Relaxed surfaces of BBe2 (Fm-3m)

Miller indices refer to the conventional cell with roughly a = 4.6 Å. A slab's termination, or an adsorbate's site, needn't be the most stable one. Unless it was free, the lattice is the bulk crystal's, which may come from another functional.

A (111) slab (6 B and 12 Be atoms), relaxed in PBEsol:
18
Lattice="3.2196 0 0 -1.6098 2.7883 0 0 0 27.8786" pbc="T T F"
Be 1.61 0.929 6.985
B 0 0 7.427
Be 0 1.859 7.934
Be 0 0 9.412
B 0 1.859 10.011
Be 1.61 0.929 10.646
Be 0 1.859 12.015
B 1.61 0.929 12.617
Be 0 0 13.288
Be 1.61 0.929 14.591
B 0 0 15.262
Be 0 1.859 15.864
Be 0 0 17.233
B 0 1.859 17.867
Be 1.61 0.929 18.467
Be 0 1.859 19.945
B 1.61 0.929 20.451
Be 0 0 20.894

A (210) slab (33 B and 66 Be atoms), relaxed in PBEsol with the first 42 atoms held:
99
Lattice="5.5766 0 0 0 12.4696 0 0 0 24.6196" pbc="T T F"
Be 0 1.247 10.273
Be 0.929 3.325 10.273
Be 1.859 5.404 10.273
Be 2.788 7.482 10.273
Be 3.718 9.56 10.273
Be 4.647 11.638 10.273
B 3.718 0.831 10.783
B 0 4.988 10.783
B 1.859 9.144 10.783
Be 1.859 0.416 11.292
Be 2.788 2.494 11.292
Be 3.718 4.572 11.292
Be 4.647 6.65 11.292
Be 0 8.729 11.292
Be 0.929 10.807 11.292
B 0.929 2.078 11.801
B 2.788 6.235 11.801
B 4.647 10.391 11.801
Be 4.647 1.663 12.31
Be 0 3.741 12.31
Be 0.929 5.819 12.31
Be 1.859 7.897 12.31
Be 2.788 9.976 12.31
Be 3.718 12.054 12.31
B 3.718 3.325 12.819
B 0 7.482 12.819
B 1.859 11.638 12.819
Be 0.929 0.831 13.328
Be 1.859 2.91 13.328
Be 2.788 4.988 13.328
Be 3.718 7.066 13.328
Be 4.647 9.144 13.328
Be 0 11.223 13.328
B 4.647 0.416 13.837
B 0.929 4.572 13.837
B 2.788 8.729 13.837
Be 2.788 0 14.346
Be 3.718 2.078 14.346
Be 4.647 4.157 14.346
Be 0 6.235 14.346
Be 0.929 8.313 14.346
Be 1.859 10.391 14.346
Be 0.745 6.075 7.329
Be 1.591 8.153 7.262
Be 4.549 1.46 7.476
Be 0.266 3.871 7.53
Be 2.766 9.78 7.455
B 0.946 9.865 7.568
B 2.732 1.045 7.704
B 4.774 5.268 7.678
Be 1.897 11.628 7.74
B 3.737 12.259 7.666
Be 4.068 6.846 7.89
Be 5.434 11.392 8.13
Be 2.926 5.001 8.23
Be 4.796 9.274 8.187
Be 0.91 0.885 8.325
Be 1.942 2.703 8.301
B 2.037 6.803 8.496
B 3.144 8.229 8.585
B 0.012 2.46 8.668
B 3.674 10.91 8.657
Be 4.624 4.112 9.25
Be 3.725 2.093 9.313
Be 0.006 6.2 9.308
Be 0.943 8.393 9.262
Be 2.79 0.016 9.418
Be 1.866 10.402 9.398
B 4.586 7.904 9.573
B 2.769 3.747 9.701
B 0.92 12.038 9.722
B 3.754 5.831 14.913
B 0.024 9.959 14.885
B 1.906 1.658 15.07
Be 0.055 1.173 15.203
Be 1.877 5.442 15.236
Be 2.893 7.477 15.194
Be 3.785 9.527 15.244
Be 0.914 3.32 15.315
Be 4.651 11.583 15.265
B 2.798 11.137 15.969
B 4.664 2.874 16.073
B 1.053 7.122 16.051
Be 3.846 0.889 16.179
Be 3.737 4.564 16.347
Be 2.066 9.043 16.277
Be 5.509 8.679 16.358
Be 0.895 10.875 16.416
Be 1.736 0.249 16.453
Be 2.704 2.765 16.49
Be 4.799 6.617 16.503
B 3.781 8.268 16.842
B 5.503 12.433 16.846
Be 0.494 1.872 17.011
B 1.926 4.455 17.008
B 0.92 5.725 16.971
Be 2.718 6.458 16.974
Be 4.398 10.405 16.987
Be 0.098 4.062 17.198
